Relaxed structures: amorphous La50Hf45Pb5 oxide

A learned potential made each cell by melting and quenching, and DFT then relaxed it at 0 K.

A cell of the glass, with its volume free (Hf16La18O61Pb2), relaxed in r2SCAN+rVV10:
97
Lattice="11.3784 0 0 0 11.3784 0 0 0 11.3784" pbc="T T T"
Hf 10.852 5.068 0.03
O 9.365 6.399 0.176
O 1.668 9.555 0.196
O 6.233 11.155 0.235
O 9.099 0.57 0.344
La 7.446 4.761 0.253
O 5.124 5.271 0.491
O 3.853 1.867 1.139
O 2.48 4.24 1.06
O 8.257 9.046 1.119
O 2.886 7.159 1.235
O 9.313 3.818 1.308
Hf 7.713 10.919 1.484
O 0.391 0.957 1.615
Hf 10.04 1.901 1.572
O 6.332 2.996 1.572
O 3.929 9.59 1.627
La 5.146 7.583 1.692
Hf 4.463 3.735 1.827
O 11.287 5.442 2.003
Hf 1.942 8.948 2.038
O 11.2 9.431 2.015
Hf 1.961 5.716 2.413
O 7.908 5.869 2.53
La 9.814 7.691 2.563
La 4.039 0.203 2.926
O 8.986 0.682 2.903
O 6.409 11.127 3.032
O 4.035 5.469 3.061
Hf 9.487 4.606 3.18
O 1.235 7.414 3.244
O 10.681 2.884 3.418
O 2.05 10.438 3.429
Pb 1.497 2.331 3.67
O 4.422 3.025 3.736
O 5.63 8.049 3.763
La 11.126 10.831 3.931
La 6.714 1.955 4.118
O 1.672 4.586 4.123
O 9.929 6.124 4.371
O 8.269 3.709 4.458
La 6.955 6.258 4.712
O 8.2 8.382 4.923
O 10.836 8.698 4.857
Hf 3.658 4.597 5.009
Pb 6.31 9.719 5.01
O 4.866 0.774 5.226
O 0.572 1.115 5.442
O 3.002 6.406 5.511
La 0.608 6.614 5.474
La 9.995 2.527 5.811
O 5.429 4.755 5.949
O 7.967 1.217 5.987
Hf 9.519 8.706 6.346
O 9.918 10.698 6.411
O 2.765 3.424 6.512
O 10.968 4.604 6.595
O 7.745 5.716 6.731
O 5.775 8.073 6.876
La 3.476 7.762 7.265
La 4.505 1.449 7.397
O 0.995 8.918 7.403
Hf 8.336 0.111 7.57
O 10.168 7.18 7.572
La 0.604 11.306 7.644
O 8.885 3.26 7.763
Hf 1.329 4.02 7.775
Hf 9.349 5.262 7.781
O 8.096 9.435 7.843
Hf 6.118 5.02 7.914
O 1.43 6.084 7.905
O 4.118 10.127 7.993
O 0.199 2.378 8.107
Hf 6.003 9.496 8.241
O 6.495 0.179 8.385
O 5.704 3.189 8.498
O 4.565 6.014 8.539
O 9.733 0.606 8.866
Hf 0.64 7.674 8.991
O 7.651 5.755 9.259
Hf 9.805 2.586 9.466
O 2.249 3.851 9.516
O 10.332 4.664 9.451
O 2.594 8.041 9.482
O 3.898 1.084 9.704
O 1.28 0.087 9.798
O 10.503 8.771 9.813
O 5.95 8.669 9.993
La 8.353 7.958 10.148
O 8.081 2.853 10.394
La 3.157 5.836 10.419
La 3.509 10.143 10.406
La 5.971 1.741 10.622
O 0.767 6.349 10.667
La 2.027 2.083 10.98
O 11.036 2.851 11.153
La 11.028 10.537 11.232

A cell of the glass, with its volume free (Hf17La18O63Pb2), relaxed in r2SCAN+rVV10:
100
Lattice="11.4273 0 0 0 11.4273 0 0 0 11.4273" pbc="T T T"
O 7.498 0.365 0.137
O 4.306 2.14 0.051
O 0.134 5.273 0.075
O 4.096 10.478 0.113
O 6.294 8.928 0.266
O 11.131 11.098 0.251
O 9.297 8.772 0.442
O 9.941 2.568 0.471
O 3.578 7.438 0.499
O 2.731 4.701 0.775
Hf 11.254 9.278 1.033
O 1.772 1.68 1.117
Hf 7.679 7.714 1.17
O 9.006 6.1 1.346
Hf 4.478 5.631 1.443
O 1.841 9.973 1.458
La 9.265 0.817 1.769
La 0.155 3.616 1.768
Hf 3.449 2.612 1.855
O 7.405 2.935 1.937
O 1.034 7.468 1.889
La 5.771 10.66 1.882
O 6.374 6.249 1.999
Hf 7.968 4.775 2.39
Hf 2.896 8.458 2.441
O 4.809 3.966 2.533
O 4.274 1.121 2.895
O 7.378 8.741 2.863
O 10.636 9.738 2.936
O 11.082 1.499 3.037
O 3.554 6.545 3.12
O 4.672 9.024 3.061
La 1.546 0.194 3.233
O 7.354 0.307 3.261
O 2.028 3.197 3.309
O 9.693 4.167 3.273
La 6.212 2.214 3.961
O 2.141 9.335 4.118
O 7.475 5.268 4.247
Pb 0.203 7.804 4.202
La 5.786 7.175 4.377
La 8.645 9.907 4.428
La 2.508 4.917 4.765
O 9.455 7.333 4.939
O 0.007 5.246 5.052
Hf 9.404 5.267 5.056
La 10.964 2.309 5.218
O 9.372 0.57 5.361
O 4.702 4.926 5.431
O 1.831 0.57 5.584
O 7.281 8.38 5.872
O 9.139 3.464 6.031
O 6.211 2.334 6.22
La 2.949 9.898 6.333
O 5.086 10.473 6.391
O 1.317 3.44 6.54
O 4.583 7.895 6.588
O 9.958 9.603 6.601
O 2.106 6.703 6.669
Hf 5.26 3.91 7.025
Hf 9.112 7.805 6.998
O 9.342 5.743 7.087
Hf 9.353 0.115 7.302
O 11.226 1.198 7.433
Hf 1.893 1.618 7.4
O 3.679 2.655 7.452
Hf 6.137 8.986 7.454
O 6.899 4.989 7.63
La 0.38 5.345 7.582
O 7.505 10.775 7.567
La 5.428 0.762 7.915
Hf 8.577 3.793 7.966
Hf 3.46 6.962 8.121
O 2.989 0.055 8.157
O 4.432 5.218 8.434
O 10.632 7.468 8.402
O 7.82 8.194 8.426
O 8.613 1.819 8.462
Pb 0.316 9.295 8.786
O 10.357 4.023 8.907
O 5.713 2.935 9.045
O 5.357 7.487 9.081
O 3.022 8.658 9.143
O 5.66 10.089 9.221
O 9.99 10.814 9.16
O 1.58 2.094 9.454
Hf 6.337 5.698 9.536
O 2.099 5.946 9.483
La 10.664 1.771 9.843
La 3.392 3.665 9.896
O 7.954 4.409 9.939
La 8.007 9.989 10.093
La 9.692 6.095 10.426
Hf 4.606 8.887 10.485
O 7.495 6.855 10.698
O 0.455 8.117 10.817
La 2.25 0.144 10.914
La 6.756 2.567 11.05
O 5.298 4.95 11.092
Hf 1.625 6.538 11.393

A cell of the glass, with its volume free (Hf16La18O61Pb2), relaxed in r2SCAN+rVV10:
97
Lattice="11.3399 0 0 0 11.3399 0 0 0 11.3399" pbc="T T T"
O 1.3 10.209 0.037
O 0.024 5.205 0.139
La 7.149 7.529 0.172
O 4.983 8.768 0.18
Hf 5.693 10.736 0.179
O 7.718 9.853 0.433
O 1.706 1.435 0.578
O 5.458 3.153 0.612
O 9.319 6.655 0.559
O 2.025 7.27 0.614
Hf 3.539 2.42 0.689
O 4.015 0.363 0.792
O 5.281 6.132 0.992
La 7.604 1.991 1.237
Hf 9.303 4.779 1.381
Hf 3.892 7.472 1.381
O 10.08 2.942 1.725
La 11.203 7.44 2.001
O 6.397 11.299 2.081
O 7.584 4.334 2.162
O 9.886 9.452 2.158
La 2.377 10.764 2.204
Hf 7.968 10.034 2.602
O 3.748 2.744 2.682
O 7.197 8.197 2.826
La 5.223 4.621 2.888
O 3.932 8.865 2.879
O 10.368 5.483 3.017
O 3.383 6.291 2.963
O 9.002 0.705 3.083
O 1.291 8.819 3.141
O 0.569 0.374 3.188
Hf 10.718 1.94 3.275
O 1.007 3.191 3.485
Hf 2.636 7.728 4.263
La 8.31 6.59 4.452
O 10.339 7.822 4.539
La 10.905 9.993 4.504
Hf 0.221 4.682 4.56
O 3.335 11.092 4.564
La 5.361 9.66 4.702
O 7.68 10.237 4.674
La 2.856 2.231 4.768
O 9.994 2.889 4.847
O 6.659 4.943 4.804
O 1.442 6.217 4.932
La 8.051 1.227 5.44
O 4.305 7.643 5.4
O 5.867 1.938 5.573
O 4.109 4.081 5.603
O 10.143 5.412 5.834
O 1.721 8.814 5.87
O 0.766 0.212 6.01
O 0.796 3.658 6.272
Hf 6.101 3.782 6.373
Hf 2.556 10.632 6.423
O 8.034 7.523 6.539
O 8.056 3.219 6.743
Pb 3.522 5.881 6.709
La 11.139 7.398 6.796
O 10.394 9.653 6.88
O 4.479 10.067 6.948
O 3.041 1.309 7.01
Hf 10.064 3.694 6.994
O 10.01 1.575 7.338
O 5.703 5.578 7.535
O 7.356 0.334 7.566
Hf 11.211 0.027 7.835
La 8.217 9.545 7.869
O 8.979 5.168 8.13
La 5.102 0.898 8.177
Pb 2.031 3.038 8.206
Hf 7.403 6.484 8.185
O 5.945 3.042 8.383
O 1.816 10.384 8.396
O 10.913 3.778 8.891
O 6.449 8.235 8.898
La 4.211 8.546 8.872
La 8.307 1.893 9.107
O 0.441 6.441 9.119
O 9.723 10.829 9.137
O 9.079 7.506 9.234
O 0.826 1.232 9.273
O 3.508 6.393 9.643
Hf 9.945 5.708 9.841
O 4.273 10.609 9.803
O 3.535 1.867 9.919
La 5.131 4.551 10.05
O 7.037 5.744 10.048
Hf 2.365 0.134 10.21
O 6.617 0.83 10.484
Hf 1.783 5.877 10.566
O 9.035 4.011 10.852
La 0.026 2.787 11.031
O 9.418 1.242 11.193
O 2.656 4.143 11.181
La 10.204 10.482 11.32

A cell of the glass, with its volume free (Hf16La18O61Pb2), relaxed in r2SCAN+rVV10:
97
Lattice="11.3205 0 0 0 11.3205 0 0 0 11.3205" pbc="T T T"
La 0.646 6.927 0.01
La 3.052 3.669 0.227
Hf 8.528 4.021 0.19
Hf 7.804 7.187 0.226
La 6.596 1.129 0.338
Hf 0.377 1.467 0.259
Pb 3.108 10.499 0.501
O 10.11 2.921 0.673
O 5.877 7.81 0.832
La 9.786 9.893 0.855
O 6.876 3.432 0.997
Hf 4.061 6.952 1.049
O 8.598 5.659 1.471
O 4.869 0.009 1.725
O 1.2 2.94 1.669
O 7.902 11.07 1.744
O 8.317 8.342 1.834
O 2.079 6.272 1.866
O 0.001 8.209 1.938
O 10.772 0.674 1.995
O 2.276 0.446 2.405
O 4.028 3.094 2.435
La 6.263 9.543 2.532
Hf 10.703 3.185 2.621
O 4.652 5.772 2.628
O 3.696 8.293 2.733
Hf 4.065 1.212 3.227
O 8.819 3.014 3.342
La 6.321 3.962 3.258
Hf 1.477 7.838 3.254
La 2.392 4.436 3.543
O 11.035 4.899 3.485
La 9.25 6.916 3.505
Hf 0.704 0.061 3.586
O 6.099 1.648 3.564
La 8.632 0.708 3.779
O 6.568 7.701 4.113
O 1.652 9.624 4.052
O 10.319 10.314 4.077
O 11.312 2.001 4.218
Hf 4.576 7.125 4.254
O 7.136 10.393 4.606
O 7.932 5.371 4.731
O 2.495 6.734 4.73
O 11.309 7.499 4.72
O 2.88 2.353 4.77
O 4.26 0.019 4.855
O 4.804 5.418 5.203
O 0.971 0.053 5.731
La 9.497 3.812 5.699
O 6.093 3.412 5.782
O 4.809 8.452 5.826
O 1.435 4.295 5.912
O 9.007 8.44 5.923
Hf 6.936 8.82 5.863
Hf 10.746 9.428 5.869
La 6.108 1.083 5.982
Hf 1.187 2.069 5.951
O 8.43 1.632 6.075
La 3.052 9.912 6.129
Hf 6.625 5.34 6.332
Hf 1.086 6.496 6.368
La 3.794 3.843 6.812
O 1.003 8.543 6.919
O 10.879 2.532 7.097
O 7.015 7.195 7.096
O 10.808 5.77 7.337
O 6.653 10.262 7.36
O 8.117 4.653 7.484
O 10.266 10.535 7.496
O 2.184 1.82 7.667
O 2.354 6.03 7.839
O 5.241 5.298 7.9
O 5.185 2.021 7.966
La 9.07 1.296 8.346
O 3.097 10.81 8.348
La 8.883 6.823 8.363
La 0.851 3.907 8.664
La 0.849 11.033 8.739
Pb 4.049 7.062 8.938
Hf 3.765 1.333 9.177
O 3.21 3.51 9.156
Hf 6.582 9.971 9.302
La 5.984 3.988 9.575
O 11.05 1.747 9.686
O 7.168 8.171 9.8
O 7.987 2.681 10.009
O 8.024 11.048 10.028
O 5.12 11.026 10.127
O 7.905 5.516 10.249
O 2.256 1.336 10.718
O 4.812 2.29 10.732
O 0.908 4.79 10.703
O 9.656 7.742 10.729
O 4.456 5.572 10.893
O 2.772 7.848 11.023
O 0.309 10.78 11.017

A cell of the glass, with its volume free (Hf17La18O62Pb), relaxed in r2SCAN+rVV10:
98
Lattice="11.4135 0 0 0 11.4135 0 0 0 11.4135" pbc="T T T"
O 5.213 3.186 0.001
La 9.205 0.773 0.144
Hf 9.371 4.871 0.294
O 4.19 5.636 0.283
O 8.199 9.977 0.263
O 7.576 3.793 0.6
O 2.829 0.931 0.923
O 7.822 6.378 0.9
O 1.445 10.2 0.939
Hf 6.078 5.189 0.979
La 0.637 7.933 0.997
O 3.247 8.347 1.309
Hf 6.346 2.016 1.44
O 0.814 2.761 1.428
Hf 3.511 10.428 1.418
Hf 0.874 0.724 1.459
La 3.171 3.381 1.47
O 9.637 8.084 1.746
O 5.143 0.52 1.985
O 9.773 4.864 2.203
O 10.448 0.126 2.274
O 8.107 1.595 2.308
O 5.481 3.653 2.334
O 5.917 6.18 2.788
La 8.582 9.901 2.895
O 2.797 4.836 3.061
O 0.805 6.885 3.086
La 0.354 4.473 3.338
La 8.426 6.396 3.333
La 3.319 7.078 3.297
O 3.414 10.106 3.408
O 1.361 0.586 3.567
O 6.635 9.546 3.959
Hf 10.905 0.455 4.309
Hf 8.267 2.292 4.294
La 5.244 11.298 4.331
O 6.279 2.083 4.424
O 10.439 2.505 4.549
La 5.371 4.484 4.473
O 8.889 0.24 4.634
O 7.854 4.328 4.662
O 8.705 8.29 4.759
O 0.06 9.99 4.79
O 10.189 5.563 4.974
O 2.267 8.291 4.966
Hf 2.091 10.272 4.968
O 1.308 3.718 5.362
La 11.365 7.551 5.412
O 3.837 5.91 5.462
O 3.363 0.266 5.841
Hf 7.092 9.086 5.98
O 4.141 3.362 6.116
O 4.905 9.501 6.101
O 6.88 11.249 6.29
O 8.271 2.263 6.373
Hf 8.983 4.702 6.442
O 10.894 0.717 6.528
Hf 0.146 2.659 6.553
Hf 2.612 4.579 6.676
O 1.393 6.26 6.741
Hf 8.796 0.254 6.941
La 5.827 2.077 6.868
O 6.501 7.45 7.045
La 3.572 7.621 6.957
O 1.979 9.696 7.113
O 8.537 9.707 7.345
O 9.142 6.452 7.398
O 10.307 3.742 7.59
Hf 3.753 10.675 7.592
O 7.317 4.577 7.668
O 1.544 3.144 7.89
O 5.239 0.371 8.413
O 3.525 5.568 8.387
Hf 7.431 6.487 8.554
O 4.454 9.103 8.69
O 8.445 0.751 8.867
O 5.145 3.001 8.87
O 2.574 0.111 9.074
Pb 11.147 6.566 9.119
La 0.887 10.118 9.48
La 6.757 10.368 9.573
La 7.444 3.104 9.651
Hf 4.326 4.52 9.855
O 7.144 8.094 9.902
O 6.217 5.425 10.026
O 8.986 6.149 10.061
La 0.524 3.104 10.151
O 1.835 8.171 10.159
La 4.163 1.233 10.316
O 2.756 3.399 10.523
O 10.488 8.48 10.469
La 4.102 7.933 10.623
O 9.636 3.084 10.719
O 0.046 0.756 10.923
O 6.831 1.137 11.056
O 11.345 5.325 11.153
O 4.674 10.232 11.204
Hf 8.702 8.034 11.289

A cell of the glass, with its volume free (Hf16La18O61Pb2), relaxed in r2SCAN+rVV10:
97
Lattice="11.4546 0 0 0 11.4546 0 0 0 11.4546" pbc="T T T"
O 11.208 2.41 0.233
O 0.401 6.393 0.242
O 3.322 7.185 0.154
O 2.341 1.956 0.302
O 7.831 9.041 0.348
La 4.548 2.705 0.491
Hf 1.563 8.082 0.48
O 11.111 9.51 0.674
O 2.483 10.043 0.687
O 7.09 3.819 0.93
La 9.431 7.008 0.898
La 5.744 8.129 0.909
La 1.195 4.172 1.157
La 9.118 2.386 1.281
Hf 9.178 10.264 1.3
O 7.647 0.234 1.404
La 0.895 0.309 1.366
O 9.971 4.651 1.726
O 5.08 10.297 1.831
O 3.411 4.109 2.107
O 7.406 6.767 2.059
O 5.371 1.753 2.336
O 10.182 0.166 2.529
O 1.913 8.174 2.485
O 9.475 8.731 2.535
Hf 3.261 9.734 2.593
O 4.611 7.727 2.901
Hf 6.299 0.109 2.992
Pb 6.638 5.05 3.155
O 2.323 11.38 3.175
O 0.952 4.837 3.326
O 10.574 2.515 3.601
Hf 10.466 4.557 3.665
La 2.852 6.202 3.656
O 6.811 9.692 3.82
O 7.895 0.943 4.101
La 4.182 2.724 4.086
Hf 9.837 0.828 4.444
O 8.466 4.272 4.426
O 10.162 6.459 4.375
La 8.625 8.207 4.475
O 3.811 9.629 4.549
Hf 5.412 8.431 4.662
O 5.269 0.609 4.845
O 4.465 4.812 4.949
O 6.59 6.73 5.084
O 1.381 6.767 5.408
O 9.35 10.439 5.388
O 2.616 2.064 5.531
O 0.158 0.324 5.684
O 10.885 4.323 5.783
La 2.921 11.236 5.795
O 4.095 7.391 5.856
Hf 11.055 6.337 6.208
Hf 8.699 3.965 6.336
La 7.038 11.328 6.278
O 9.332 2.031 6.413
O 6.294 9.15 6.369
La 0.721 2.516 6.548
Hf 5.361 5.718 6.51
Hf 11.028 9.98 6.518
O 10.097 8.117 6.569
O 1.484 9.326 6.708
O 6.828 4.307 6.926
Hf 2.426 7.43 7.039
O 9.502 5.498 7.532
O 3.531 5.589 7.515
O 4.518 10.827 7.726
O 0.821 6.402 7.952
O 5.974 6.932 8.203
Hf 5.385 8.924 8.227
O 10.448 10.581 8.247
Pb 4.85 1.777 8.28
O 7.217 0.922 8.39
O 2.312 1.473 8.46
La 8.384 7.533 8.476
O 3.463 8.235 8.565
O 7.295 9.531 8.72
O 11.23 2.925 8.757
La 9.45 1.274 8.888
La 11.083 5.341 9.568
La 3.603 5.821 9.736
La 3.007 10.537 9.818
O 10.086 7.969 9.911
Hf 1.243 2.147 10.016
O 1.286 8.87 10.044
O 5.315 4.238 10.142
Hf 10.963 9.788 10.103
O 1.774 4.23 10.2
O 0.721 0.144 10.284
O 4.825 0.954 10.323
O 8.502 2.784 10.34
O 5.151 9.397 10.266
O 8.408 5.882 10.373
Hf 7.277 4.285 10.532
La 6.81 11.029 10.495
O 9.43 11.147 10.828
